Relaxed point defects in AgCuIn2Sn2S8 (C2221)

Each is one defect in a periodic cell, named by the atoms that it adds and removes. Nearby atoms may have rearranged, and its site needn't be the most stable one. Unless it was free, the lattice is the bulk crystal's, which may come from another functional.

One S vacancy (Ag4Cu4In8S31Sn8, charge +2), relaxed in r2SCAN+rVV10:
55
Lattice="10.6359 0 0 0 -10.6409 0 5.318 -5.3205 -10.6118" pbc="T T T"
Ag 8.25 -10.371 -10.361
S 14.615 -11.922 -9.351
S 9.301 -6.623 -9.358
Sn 9.291 -14.665 -9.28
S 6.707 -14.64 -9.307
S 12.01 -9.328 -9.316
Sn 14.577 -9.304 -9.274
S 14.716 -6.776 -9.266
In 6.664 -6.667 -9.264
S 11.856 -14.545 -9.208
S 9.344 -12.137 -9.193
In 11.908 -11.925 -9.237
S 6.502 -9.277 -9.164
Cu 5.313 -13.26 -7.953
Cu 10.598 -7.988 -7.973
S 4.078 -9.235 -6.734
S 6.604 -6.766 -6.666
In 4.038 -6.62 -6.68
S 11.973 -6.6 -6.704
S 3.918 -4.01 -6.664
S 9.425 -3.951 -6.736
Sn 11.984 -3.934 -6.672
S 11.895 -12.058 -6.648
In 9.294 -11.966 -6.59
S 6.637 -11.922 -6.569
Sn 6.653 -9.309 -6.613
S 9.247 -9.322 -6.603
Ag 2.655 -10.574 -5.262
Ag 8.059 -5.359 -5.27
Sn 12.006 -6.646 -4.25
In 4.02 -3.992 -4.057
Sn 6.667 -11.98 -3.978
S 9.25 -11.943 -3.956
S 6.664 -9.355 -4.02
In 9.316 -9.321 -3.975
S 3.887 -6.628 -3.994
S 11.981 -4.08 -4.048
S 4.094 -12.018 -3.888
S 6.6 -3.877 -3.929
S 11.923 -9.112 -3.815
S 9.502 -6.672 -3.773
Cu 5.243 -8.058 -2.7
Cu 10.605 -2.757 -2.686
S 4.056 -3.877 -1.466
S 6.555 -1.358 -1.429
In 1.331 -9.561 -1.282
S 3.937 -9.361 -1.281
S 9.455 -9.112 -1.346
Sn 9.013 -6.658 -1.287
S 6.572 -6.645 -1.334
S 9.323 -4.105 -1.275
In 6.631 -3.966 -1.341
S 1.384 -1.43 -1.337
Sn 3.987 -1.356 -1.349
Ag 7.998 -10.595 -0.016

One S vacancy (Ag4Cu4In8S31Sn8, charge -2), relaxed in r2SCAN+rVV10:
55
Lattice="10.6359 0 0 0 -10.6409 0 5.318 -5.3205 -10.6118" pbc="T T T"
S 14.592 -11.915 -9.37
S 12.049 -9.274 -9.355
S 6.483 -9.239 -9.371
S 6.693 -14.686 -9.275
In 11.942 -11.906 -9.33
Sn 14.617 -9.214 -9.305
In 6.673 -6.696 -9.277
S 9.348 -6.569 -9.323
Sn 9.291 -14.6 -9.23
S 11.841 -14.563 -9.195
S 14.69 -6.702 -9.23
S 9.341 -12.054 -9.076
Cu 4.876 -13.699 -8.379
Cu 10.732 -7.938 -7.963
S 3.931 -9.223 -6.784
S 12.092 -12.123 -6.748
S 6.592 -6.942 -6.735
S 9.404 -3.849 -6.676
Sn 6.63 -9.61 -6.639
S 9.413 -9.296 -6.602
In 4.047 -6.679 -6.593
S 11.983 -6.579 -6.582
S 3.927 -4.062 -6.62
Sn 11.996 -4.018 -6.637
In 9.631 -11.816 -6.463
Ag 7.943 -5.403 -5.423
Ag 13.232 -10.556 -5.229
Sn 6.613 -11.959 -4.327
In 9.183 -9.291 -3.956
Sn 11.974 -6.667 -3.963
S 12.002 -4.054 -4.027
S 9.41 -11.927 -3.945
S 6.635 -9.205 -3.923
S 11.817 -9.169 -3.871
S 3.899 -6.644 -3.941
S 9.414 -6.646 -3.868
In 4.009 -4.008 -3.902
S 6.534 -4.032 -3.933
S 3.941 -12.05 -3.843
Cu 10.758 -2.689 -2.635
Cu 5.319 -7.939 -2.537
S 6.546 -1.349 -1.62
S 1.216 -6.706 -1.414
In 6.685 -3.925 -1.403
In 1.301 -9.336 -1.303
S 9.353 -9.16 -1.338
S 6.693 -6.569 -1.29
Sn 9.284 -6.628 -1.328
S 9.315 -4.011 -1.309
S 4.093 -3.837 -1.321
S 1.427 -1.3 -1.288
Sn 4.018 -1.295 -1.344
S 3.968 -9.298 -1.22
Ag 7.873 -0.044 -0.052
Ag 2.708 -5.361 -0.024

One S vacancy (Ag4Cu4In8S31Sn8, charge +1, atomic moments summing to 0.7 μB), loosely relaxed in r2SCAN+rVV10:
55
Lattice="10.6359 0 0 0 -10.6409 0 5.318 -5.3205 -10.6118" pbc="T T T"
Ag 8.222 -10.376 -10.37
S 9.29 -6.621 -9.356
Sn 9.287 -14.658 -9.296
S 6.702 -14.634 -9.301
In 11.934 -11.936 -9.294
S 11.988 -9.327 -9.311
Sn 14.552 -9.3 -9.271
In 6.649 -6.665 -9.263
S 11.853 -14.562 -9.213
S 9.358 -12.131 -9.219
S 14.563 -11.892 -9.206
S 6.491 -9.278 -9.157
S 14.708 -6.77 -9.219
Cu 10.575 -8.002 -7.985
Cu 5.314 -13.241 -7.933
S 9.425 -3.932 -6.754
S 11.887 -12.058 -6.672
S 4.073 -9.225 -6.715
S 6.592 -6.766 -6.667
S 11.969 -6.6 -6.716
S 3.928 -4.002 -6.662
Sn 11.988 -3.928 -6.676
S 6.65 -11.914 -6.565
In 9.303 -11.948 -6.612
Sn 6.644 -9.305 -6.607
S 9.233 -9.322 -6.612
In 4.026 -6.622 -6.642
Ag 2.642 -10.587 -5.27
Ag 8.048 -5.334 -5.32
Sn 11.948 -6.649 -4.26
In 4.001 -4.002 -4.051
Sn 6.668 -11.985 -3.98
S 9.251 -11.949 -3.982
S 6.649 -9.359 -4.013
In 9.301 -9.32 -3.961
S 3.859 -6.634 -3.958
S 11.964 -4.072 -4.048
S 4.088 -12.024 -3.893
S 9.474 -6.699 -3.881
S 6.584 -3.88 -3.944
S 11.916 -9.118 -3.819
Cu 10.6 -2.724 -2.691
Cu 5.287 -8.025 -2.648
S 4.067 -3.895 -1.465
S 9.425 -9.227 -1.366
In 6.657 -4.022 -1.351
Sn 3.985 -1.362 -1.352
S 6.532 -1.385 -1.435
In 1.288 -9.558 -1.281
S 3.924 -9.352 -1.286
S 6.773 -6.662 -1.346
S 9.273 -3.948 -1.251
S 1.4 -1.428 -1.331
Sn 9.34 -6.635 -1.247
Ag 7.969 -0.026 -0.005

One S vacancy (Ag4Cu4In8S31Sn8, charge -1, atomic moments summing to 0.7 μB), loosely relaxed in r2SCAN+rVV10:
55
Lattice="10.6359 0 0 0 -10.6409 0 5.318 -5.3205 -10.6118" pbc="T T T"
S 14.588 -11.921 -9.37
S 6.697 -14.708 -9.282
In 11.936 -11.911 -9.339
S 12.047 -9.281 -9.335
Sn 14.617 -9.244 -9.299
In 6.677 -6.713 -9.283
S 9.336 -6.567 -9.337
Sn 9.292 -14.596 -9.242
S 11.843 -14.567 -9.202
S 6.51 -9.297 -9.241
S 14.7 -6.735 -9.232
S 9.334 -12.053 -9.091
Cu 4.888 -13.703 -8.385
Cu 10.692 -7.944 -7.965
S 3.995 -9.246 -6.765
S 12.081 -12.123 -6.746
S 6.597 -6.91 -6.716
S 9.407 -3.861 -6.688
Sn 6.637 -9.513 -6.563
S 9.351 -9.312 -6.602
In 4.035 -6.672 -6.603
S 11.974 -6.603 -6.581
S 3.923 -4.063 -6.631
Sn 11.996 -4.027 -6.649
In 9.619 -11.845 -6.485
Ag 7.949 -5.371 -5.384
Ag 13.256 -10.556 -5.238
Sn 6.604 -11.916 -4.316
S 9.343 -11.932 -3.964
Sn 11.976 -6.659 -3.963
S 3.907 -6.629 -3.954
S 11.991 -4.049 -4.041
S 6.546 -3.933 -3.959
S 3.976 -12.043 -3.861
In 9.218 -9.294 -3.944
S 6.636 -9.205 -3.909
S 11.836 -9.17 -3.874
S 9.411 -6.657 -3.867
In 4.004 -4.004 -3.922
Cu 10.72 -2.685 -2.654
Cu 5.307 -7.931 -2.548
S 6.555 -1.342 -1.629
S 1.218 -6.709 -1.414
In 6.691 -3.92 -1.393
In 1.303 -9.347 -1.301
S 9.355 -9.167 -1.341
S 6.692 -6.554 -1.309
Sn 9.283 -6.633 -1.327
S 9.326 -4.018 -1.294
S 4.1 -3.841 -1.342
S 1.426 -1.329 -1.303
Sn 4.019 -1.302 -1.347
S 3.971 -9.309 -1.231
Ag 2.696 -5.334 -0.029
Ag 7.893 -0.056 -0.044

One S vacancy (Ag4Cu4In8S31Sn8, charge -3, atomic moments summing to 0.7 μB), relaxed in r2SCAN+rVV10:
55
Lattice="10.6359 0 0 0 -10.6409 0 5.318 -5.3205 -10.6118" pbc="T T T"
S 14.577 -11.928 -9.363
S 6.494 -9.247 -9.369
S 6.622 -14.697 -9.279
In 11.932 -11.906 -9.332
S 12.028 -9.273 -9.35
Sn 14.613 -9.226 -9.307
In 6.684 -6.7 -9.274
S 9.34 -6.642 -9.322
Sn 9.279 -14.603 -9.231
S 11.869 -14.556 -9.188
S 14.694 -6.711 -9.23
S 9.348 -12.011 -9.054
Cu 4.779 -13.767 -8.443
Cu 10.709 -7.975 -7.971
S 3.939 -9.23 -6.765
S 12.104 -12.124 -6.738
S 6.592 -6.947 -6.726
Sn 6.635 -9.619 -6.643
S 9.418 -9.293 -6.575
In 4.038 -6.69 -6.604
S 11.968 -6.596 -6.584
S 3.911 -4.074 -6.621
Sn 11.98 -4.026 -6.64
S 9.414 -3.826 -6.617
In 9.641 -11.816 -6.453
Ag 7.946 -5.402 -5.413
Ag 13.238 -10.545 -5.209
Sn 6.626 -11.95 -4.315
Sn 11.975 -6.66 -3.96
S 3.897 -6.634 -3.956
S 12.001 -4.048 -4.02
S 9.421 -11.919 -3.928
In 9.192 -9.284 -3.946
S 6.649 -9.207 -3.92
S 11.823 -9.16 -3.859
S 9.421 -6.643 -3.866
In 4.008 -3.998 -3.92
S 6.534 -4.028 -3.934
S 3.955 -12.045 -3.844
Cu 5.311 -7.926 -2.586
Cu 10.756 -2.687 -2.64
S 6.563 -1.344 -1.609
S 9.365 -9.154 -1.35
S 1.23 -6.691 -1.404
In 6.686 -3.925 -1.398
S 4.099 -3.827 -1.351
In 1.316 -9.329 -1.285
S 3.965 -9.292 -1.296
S 6.683 -6.569 -1.302
Sn 9.285 -6.617 -1.322
S 9.31 -4.003 -1.336
S 1.434 -1.301 -1.288
Sn 4.029 -1.276 -1.334
Ag 2.743 -5.335 -0.022
Ag 7.912 -0.027 -0.043

One Ag vacancy (Ag3Cu4In8S32Sn8, charge -1), relaxed in r2SCAN+rVV10:
55
Lattice="10.6359 0 0 0 -10.6409 0 5.318 -5.3205 -10.6118" pbc="T T T"
S 11.913 -14.665 -9.261
S 6.736 -14.638 -9.273
Sn 9.348 -14.642 -9.306
In 11.984 -12.028 -9.327
S 14.642 -11.896 -9.327
S 12.024 -9.359 -9.277
Sn 14.603 -9.247 -9.306
S 14.614 -6.726 -9.319
In 6.566 -6.622 -9.322
S 9.268 -6.612 -9.337
S 9.391 -12.103 -9.23
S 6.542 -9.253 -9.183
Cu 10.619 -7.953 -7.965
Cu 5.338 -13.249 -7.935
S 11.903 -12.107 -6.713
S 4.093 -9.249 -6.749
S 6.566 -6.764 -6.708
In 3.978 -6.626 -6.718
Sn 11.989 -3.997 -6.716
S 9.423 -3.938 -6.749
In 9.315 -11.949 -6.623
Sn 6.667 -9.298 -6.63
S 9.245 -9.322 -6.596
S 11.959 -6.615 -6.589
S 3.934 -4.002 -6.634
S 6.658 -11.912 -6.54
Ag 2.671 -10.648 -5.32
Ag 7.989 -5.322 -5.317
S 11.98 -4.052 -4.07
S 9.251 -11.967 -3.977
S 6.646 -9.354 -4.032
Sn 11.984 -6.666 -3.985
S 3.922 -6.635 -4.021
In 3.999 -4.01 -3.987
S 4.104 -12.023 -3.868
Sn 6.671 -11.967 -3.893
In 9.302 -9.341 -3.898
S 11.889 -9.203 -3.908
S 9.408 -6.715 -3.869
S 6.589 -3.858 -3.903
Cu 5.303 -8.009 -2.642
Cu 10.663 -2.715 -2.646
S 1.22 -6.719 -1.434
S 4.079 -3.857 -1.381
S 6.617 -1.291 -1.354
In 1.247 -9.35 -1.294
S 3.954 -9.35 -1.289
S 9.294 -9.25 -1.299
Sn 9.278 -6.728 -1.313
S 6.7 -6.605 -1.343
S 9.321 -4.074 -1.289
In 6.67 -3.929 -1.293
S 1.43 -1.33 -1.34
Sn 4.049 -1.32 -1.313
Ag 2.65 -5.324 -0.013

One Cu vacancy (Ag4Cu3In8S32Sn8, charge -1), loosely relaxed in r2SCAN+rVV10:
55
Lattice="10.6359 0 0 0 -10.6409 0 5.318 -5.3205 -10.6118" pbc="T T T"
S 14.602 -11.868 -9.362
S 9.334 -6.621 -9.355
S 6.768 -14.679 -9.305
Sn 9.29 -14.645 -9.308
In 11.983 -11.939 -9.292
S 12.014 -9.301 -9.295
Sn 14.597 -9.311 -9.301
In 6.663 -6.619 -9.3
S 11.853 -14.579 -9.177
S 9.399 -12.096 -9.236
S 6.546 -9.237 -9.184
S 14.698 -6.778 -9.232
Cu 10.638 -7.942 -7.96
S 11.874 -12.095 -6.684
S 4.092 -9.236 -6.741
S 6.573 -6.779 -6.688
S 9.42 -3.934 -6.744
S 6.667 -11.876 -6.553
In 9.287 -11.938 -6.628
Sn 6.675 -9.313 -6.624
S 9.258 -9.3 -6.622
In 3.975 -6.618 -6.616
S 11.938 -6.623 -6.562
S 3.871 -4.036 -6.597
Sn 11.984 -3.999 -6.611
Ag 13.302 -10.632 -5.323
Ag 8 -5.328 -5.319
Sn 6.677 -11.967 -4.013
S 9.258 -11.946 -3.968
S 6.662 -9.346 -4.022
In 9.314 -9.325 -3.969
S 3.917 -6.657 -3.962
Sn 11.974 -6.667 -3.963
S 11.942 -4.053 -4.013
In 3.982 -4.018 -4.018
S 4.098 -12.024 -3.889
S 11.899 -9.2 -3.888
S 9.403 -6.704 -3.851
S 6.578 -3.865 -3.934
Cu 5.326 -8.018 -2.647
Cu 10.632 -2.699 -2.647
S 6.547 -1.385 -1.456
S 9.381 -9.179 -1.369
S 1.215 -6.705 -1.422
S 4.055 -3.875 -1.413
S 4.016 -9.375 -1.299
In 1.339 -9.339 -1.279
S 6.69 -6.626 -1.344
Sn 9.273 -6.641 -1.293
In 6.637 -4.003 -1.335
S 9.293 -4.021 -1.294
S 1.401 -1.341 -1.347
Sn 3.977 -1.344 -1.348
Ag 2.652 -5.316 -0.003
Ag 7.953 -0.008 -0.012

One Sn vacancy (Ag4Cu4In8S32Sn7, charge -4), loosely relaxed in r2SCAN+rVV10:
55
Lattice="10.6359 0 0 0 -10.6409 0 5.318 -5.3205 -10.6118" pbc="T T T"
Ag 13.147 -5.436 -10.544
S 9.322 -6.595 -9.362
S 6.707 -14.679 -9.29
Sn 9.285 -14.637 -9.288
In 11.879 -11.878 -9.308
S 14.586 -11.916 -9.336
S 12.03 -9.286 -9.33
Sn 14.606 -9.304 -9.286
In 6.699 -6.699 -9.309
S 11.847 -14.536 -9.181
S 9.325 -12.109 -9.167
S 6.523 -9.287 -9.16
S 14.719 -6.773 -9.228
Cu 5.382 -13.195 -8.025
Cu 10.592 -7.971 -7.928
S 11.809 -12.09 -6.73
S 4.016 -9.276 -6.734
S 6.569 -6.84 -6.742
S 3.914 -4.006 -6.705
S 9.391 -4.027 -6.724
S 6.614 -11.931 -6.6
S 9.217 -9.365 -6.605
In 4.01 -6.646 -6.62
S 11.967 -6.604 -6.6
Sn 11.969 -3.962 -6.626
Sn 6.616 -9.434 -6.509
In 9.151 -12.042 -6.439
Ag 13.175 -10.703 -5.258
Ag 7.905 -5.473 -5.231
In 4.172 -3.868 -4.058
S 6.641 -9.263 -4.029
Sn 11.99 -6.654 -3.971
S 3.918 -6.586 -3.999
S 12.033 -4.059 -4.041
S 6.646 -3.829 -4.001
S 4.071 -11.995 -3.914
S 9.336 -11.999 -3.924
In 9.171 -9.497 -3.898
S 11.837 -9.172 -3.897
S 9.434 -6.768 -3.852
Cu 5.361 -7.903 -2.708
Cu 10.785 -2.638 -2.708
In 6.716 -3.858 -1.511
Sn 4.124 -1.311 -1.469
S 6.574 -1.345 -1.546
S 1.222 -6.717 -1.406
S 4.096 -3.865 -1.41
In 1.329 -9.357 -1.325
S 3.996 -9.3 -1.282
S 9.359 -9.204 -1.287
Sn 9.271 -6.665 -1.322
S 6.7 -6.572 -1.314
S 9.38 -4.036 -1.286
S 1.471 -1.32 -1.297
Ag 2.682 -5.289 -0.021

One Sn vacancy (Ag4Cu4In8S32Sn7, charge -3, atomic moments summing to 0.7 μB), loosely relaxed in r2SCAN+rVV10:
55
Lattice="10.6359 0 0 0 -10.6409 0 5.318 -5.3205 -10.6118" pbc="T T T"
Ag 13.161 -5.426 -10.543
S 9.319 -6.596 -9.367
S 6.712 -14.678 -9.291
Sn 9.29 -14.631 -9.293
In 11.885 -11.875 -9.301
S 14.583 -11.92 -9.334
S 12.025 -9.285 -9.323
Sn 14.605 -9.309 -9.28
In 6.695 -6.694 -9.305
S 11.851 -14.527 -9.187
S 9.332 -12.101 -9.179
S 6.525 -9.281 -9.158
S 14.721 -6.778 -9.234
Cu 5.381 -13.2 -8.028
Cu 10.585 -7.974 -7.924
S 11.812 -12.091 -6.703
S 4.018 -9.272 -6.729
S 6.562 -6.831 -6.728
S 3.908 -4.002 -6.697
S 9.396 -4.021 -6.732
S 6.606 -11.936 -6.596
S 9.218 -9.372 -6.589
In 4.001 -6.64 -6.631
S 11.962 -6.606 -6.593
Sn 11.968 -3.967 -6.638
In 9.144 -12.04 -6.479
Sn 6.614 -9.434 -6.52
Ag 13.211 -10.714 -5.24
Ag 7.925 -5.455 -5.248
In 4.141 -3.882 -4.058
S 6.633 -9.296 -4.024
Sn 11.987 -6.662 -3.972
S 3.92 -6.593 -3.998
S 12.013 -4.057 -4.046
S 6.648 -3.837 -4.002
S 4.139 -11.995 -3.919
S 9.31 -12.016 -3.928
In 9.172 -9.478 -3.898
S 11.843 -9.189 -3.897
S 9.43 -6.754 -3.849
Cu 5.372 -7.908 -2.717
Cu 10.756 -2.632 -2.713
In 6.718 -3.852 -1.478
Sn 4.121 -1.309 -1.451
S 6.574 -1.344 -1.532
S 1.225 -6.713 -1.412
S 4.1 -3.863 -1.422
In 1.323 -9.347 -1.317
S 3.991 -9.303 -1.281
S 9.355 -9.203 -1.296
Sn 9.276 -6.666 -1.314
S 6.707 -6.567 -1.328
S 9.378 -4.046 -1.279
S 1.46 -1.315 -1.312
Ag 2.681 -5.282 -0.026

One In vacancy (Ag4Cu4In7S32Sn8, charge -3), loosely relaxed in r2SCAN+rVV10:
55
Lattice="10.6359 0 0 0 -10.6409 0 5.318 -5.3205 -10.6118" pbc="T T T"
Ag 13.329 -15.904 -10.545
S 14.629 -11.938 -9.359
S 6.682 -14.636 -9.325
Sn 9.237 -14.562 -9.3
In 11.968 -11.947 -9.293
S 12.06 -9.327 -9.291
Sn 14.661 -9.349 -9.298
In 6.646 -6.628 -9.293
S 9.299 -6.56 -9.346
S 11.826 -14.558 -9.178
S 9.383 -12.052 -9.179
S 6.568 -9.243 -9.159
S 14.706 -6.798 -9.225
Cu 10.604 -7.968 -8.012
Cu 5.34 -13.237 -7.925
S 4.163 -9.25 -6.758
S 9.41 -3.857 -6.752
S 11.979 -12.066 -6.676
S 9.276 -9.281 -6.687
S 6.605 -6.701 -6.684
S 6.697 -11.888 -6.557
In 4.009 -6.65 -6.62
S 11.972 -6.589 -6.643
S 3.925 -4.008 -6.637
Sn 11.964 -3.965 -6.624
In 9.398 -11.81 -6.479
Sn 6.79 -9.245 -6.534
Ag 2.781 -10.545 -5.229
Ag 8.073 -5.227 -5.246
S 6.637 -9.347 -4.02
S 11.807 -9.247 -3.989
Sn 11.862 -6.796 -4.032
S 3.87 -6.632 -4.008
S 11.985 -4.096 -4.05
In 3.987 -4.019 -3.974
S 4.137 -12.047 -3.863
S 9.279 -11.989 -3.934
Sn 6.783 -11.88 -3.935
S 9.37 -6.764 -3.912
S 6.561 -3.832 -3.906
Cu 5.238 -8.07 -2.727
Cu 10.586 -2.786 -2.704
In 1.199 -9.4 -1.469
S 1.208 -6.749 -1.462
S 9.33 -9.235 -1.428
Sn 9.256 -6.789 -1.436
S 4.067 -3.872 -1.36
S 6.548 -1.379 -1.373
S 3.931 -9.356 -1.293
S 6.656 -6.655 -1.334
S 9.308 -4.107 -1.281
In 6.666 -4.019 -1.334
S 1.387 -1.385 -1.335
Sn 3.976 -1.326 -1.338
Ag 2.61 -5.356 -0.025

One In vacancy (Ag4Cu4In7S32Sn8, charge -2, atomic moments summing to 0.8 μB), loosely relaxed in r2SCAN+rVV10:
55
Lattice="10.6359 0 0 0 -10.6409 0 5.318 -5.3205 -10.6118" pbc="T T T"
Ag 13.331 -15.901 -10.566
S 14.629 -11.936 -9.361
S 6.685 -14.638 -9.324
Sn 9.242 -14.561 -9.296
In 11.966 -11.947 -9.29
S 12.061 -9.326 -9.286
Sn 14.662 -9.344 -9.292
In 6.644 -6.63 -9.288
S 9.293 -6.558 -9.344
S 11.829 -14.558 -9.189
S 9.382 -12.052 -9.176
S 6.571 -9.246 -9.153
S 14.705 -6.794 -9.235
Cu 10.599 -7.964 -8.004
Cu 5.343 -13.236 -7.926
S 11.977 -12.067 -6.674
S 9.28 -9.278 -6.678
S 4.153 -9.247 -6.75
S 6.607 -6.703 -6.68
S 9.415 -3.872 -6.745
S 6.698 -11.888 -6.552
In 4.013 -6.644 -6.63
S 11.976 -6.586 -6.636
S 3.927 -4.006 -6.633
Sn 11.972 -3.963 -6.637
In 9.395 -11.825 -6.493
Sn 6.777 -9.248 -6.538
Ag 2.764 -10.543 -5.224
Ag 8.076 -5.245 -5.237
S 11.983 -4.092 -4.058
S 6.654 -9.349 -4.017
S 11.786 -9.245 -3.991
Sn 11.876 -6.785 -4.024
S 3.877 -6.634 -4.01
In 3.99 -4.018 -3.973
S 4.128 -12.042 -3.864
S 9.273 -11.98 -3.937
Sn 6.768 -11.891 -3.935
S 9.373 -6.792 -3.915
S 6.567 -3.84 -3.904
Cu 5.248 -8.073 -2.731
Cu 10.579 -2.777 -2.717
In 1.206 -9.39 -1.456
S 1.211 -6.746 -1.461
S 9.328 -9.234 -1.45
Sn 9.264 -6.779 -1.427
S 4.06 -3.876 -1.362
S 6.548 -1.379 -1.374
S 3.937 -9.362 -1.296
S 6.664 -6.652 -1.333
S 9.302 -4.096 -1.282
In 6.655 -4.016 -1.328
S 1.391 -1.377 -1.336
Sn 3.978 -1.334 -1.337
Ag 2.608 -5.358 -0.02

One interstitial S atom (Ag4Cu4In8S33Sn8, charge -2), loosely relaxed in r2SCAN+rVV10:
57
Lattice="10.6359 0 0 0 -10.6409 0 5.318 -5.3205 -10.6118" pbc="T T T"
Ag 13.392 -15.723 -10.602
Ag 7.982 -10.57 -10.6
S 14.426 -11.964 -9.498
S 6.536 -14.624 -9.374
In 11.852 -11.955 -9.365
In 6.597 -6.555 -9.384
S 11.924 -9.313 -9.253
Sn 14.564 -9.232 -9.328
S 6.541 -9.091 -9.286
S 9.246 -6.654 -9.337
S 14.649 -6.68 -9.277
Sn 9.23 -14.596 -9.248
S 11.846 -14.546 -9.173
S 9.317 -11.981 -9.124
Cu 4.741 -13.678 -8.451
Cu 10.52 -7.988 -8.017
S 5.836 -11.556 -7.26
S 12.004 -12.071 -6.698
Sn 6.568 -9.178 -6.713
S 3.97 -9.085 -6.709
S 6.542 -6.674 -6.729
In 3.93 -6.576 -6.691
S 9.171 -9.33 -6.635
S 11.917 -6.602 -6.602
S 3.892 -4.005 -6.614
S 9.503 -3.953 -6.612
Sn 11.975 -3.996 -6.644
In 9.499 -11.921 -6.526
S 7.059 -12.71 -6.21
Ag 7.943 -5.312 -5.271
Ag 2.748 -10.625 -5.232
S 6.663 -9.404 -4.113
In 9.313 -9.252 -4.042
S 11.907 -9.144 -3.964
S 3.934 -6.591 -4.019
Sn 12.011 -6.62 -3.989
S 12.04 -4.016 -4.031
S 4.211 -12.011 -3.875
S 9.374 -11.888 -3.871
S 9.44 -6.65 -3.92
In 4.049 -3.972 -3.94
Sn 6.803 -12.019 -3.781
S 6.614 -3.95 -3.723
Cu 5.273 -8.051 -2.807
Cu 10.696 -2.732 -2.678
S 9.389 -9.112 -1.501
In 1.347 -9.268 -1.372
S 3.975 -9.303 -1.392
S 6.634 -6.67 -1.401
S 1.223 -6.642 -1.442
Sn 9.239 -6.582 -1.402
S 9.275 -3.99 -1.372
S 4.032 -3.794 -1.373
S 1.417 -1.261 -1.412
S 6.586 -1.331 -1.301
Sn 3.991 -1.25 -1.311
In 6.59 -4.022 -1.207

One interstitial S atom (Ag4Cu4In8S33Sn8, charge -1, atomic moments summing to 0.7 μB), loosely relaxed in r2SCAN+rVV10:
57
Lattice="10.6359 0 0 0 -10.6409 0 5.318 -5.3205 -10.6118" pbc="T T T"
Ag 7.933 -10.618 -10.602
S 14.452 -11.918 -9.502
S 6.615 -14.615 -9.363
In 11.872 -11.946 -9.353
In 6.603 -6.553 -9.38
Sn 9.266 -14.601 -9.255
S 11.957 -9.31 -9.262
Sn 14.572 -9.209 -9.344
S 6.524 -9.098 -9.281
S 14.655 -6.669 -9.288
S 9.266 -6.607 -9.333
S 11.848 -14.539 -9.186
S 9.319 -12.024 -9.148
Cu 4.869 -13.558 -8.38
Cu 10.567 -7.954 -7.986
S 5.813 -11.532 -7.204
S 3.965 -9.079 -6.759
S 12.001 -12.067 -6.706
Sn 6.58 -9.157 -6.696
S 6.543 -6.662 -6.734
In 3.936 -6.558 -6.687
S 9.501 -3.96 -6.664
S 9.172 -9.328 -6.642
S 11.928 -6.587 -6.61
S 3.907 -3.986 -6.633
Sn 11.991 -3.983 -6.647
In 9.498 -11.913 -6.534
S 7.067 -12.713 -6.221
Ag 2.747 -10.613 -5.265
Ag 7.956 -5.299 -5.288
S 6.653 -9.406 -4.098
In 9.307 -9.275 -4.026
S 11.902 -9.152 -3.966
S 3.938 -6.612 -4.01
Sn 12.009 -6.629 -4.001
S 12.014 -4.023 -4.04
S 4.193 -12.021 -3.884
S 9.362 -11.9 -3.881
S 9.431 -6.667 -3.929
In 4.027 -3.993 -3.94
Sn 6.792 -12.036 -3.795
S 6.597 -3.966 -3.73
Cu 5.287 -8.047 -2.737
Cu 10.69 -2.722 -2.652
S 9.38 -9.12 -1.469
S 1.203 -6.654 -1.457
In 1.334 -9.27 -1.374
S 6.638 -6.671 -1.378
Sn 9.231 -6.592 -1.41
S 4.006 -3.814 -1.36
S 1.4 -1.261 -1.407
S 3.971 -9.316 -1.33
S 9.268 -3.994 -1.345
S 6.55 -1.365 -1.32
Sn 3.966 -1.273 -1.327
In 6.566 -4.04 -1.215
Ag 7.992 -10.47 -0.053

One interstitial Ag atom (Ag5Cu4In8S32Sn8, charge +1), relaxed in r2SCAN+rVV10:
57
Lattice="10.6359 0 0 0 -10.6409 0 5.318 -5.3205 -10.6118" pbc="T T T"
S 6.78 -14.767 -9.4
Sn 9.314 -14.7 -9.355
In 6.66 -6.734 -9.365
S 9.31 -6.654 -9.378
S 9.309 -12.124 -9.261
In 11.88 -11.947 -9.34
S 14.529 -11.896 -9.339
S 11.992 -9.334 -9.32
Sn 14.554 -9.299 -9.312
S 14.704 -6.784 -9.265
S 11.848 -14.576 -9.203
Ag 6.516 -12.261 -9.202
S 6.515 -9.333 -9.194
Cu 10.613 -7.98 -7.972
Cu 4.701 -12.78 -7.386
S 4.08 -9.258 -6.763
S 6.568 -6.77 -6.753
S 9.37 -3.948 -6.791
S 11.869 -12.107 -6.735
S 9.218 -9.364 -6.662
In 3.979 -6.669 -6.665
In 9.321 -11.979 -6.632
Sn 6.649 -9.279 -6.61
S 11.954 -6.622 -6.632
S 3.836 -4.025 -6.606
Sn 11.914 -4.006 -6.634
S 6.595 -11.889 -6.522
Ag 2.702 -10.706 -5.375
Ag 7.981 -5.34 -5.341
S 9.231 -11.988 -4.009
S 6.665 -9.369 -4.036
In 9.322 -9.366 -4.02
S 11.907 -9.232 -3.979
S 3.924 -6.659 -4.024
Sn 11.985 -6.695 -4.045
S 11.94 -4.08 -4.048
In 3.975 -4.035 -4.008
S 6.572 -3.881 -3.958
S 4.097 -12.047 -3.894
Sn 6.664 -11.987 -3.929
S 9.412 -6.744 -3.943
Cu 5.314 -8.041 -2.689
Cu 10.61 -2.753 -2.682
S 1.21 -6.752 -1.481
In 1.351 -9.418 -1.403
S 9.396 -9.216 -1.417
S 6.689 -6.673 -1.365
Sn 9.261 -6.7 -1.428
In 6.673 -4.039 -1.37
S 4.107 -3.877 -1.444
S 1.397 -1.397 -1.385
Sn 3.983 -1.36 -1.362
S 6.556 -1.411 -1.419
S 4.01 -9.401 -1.334
S 9.307 -4.095 -1.301
Ag 2.678 -5.253 -0.157
Ag 7.967 -10.624 -0.024
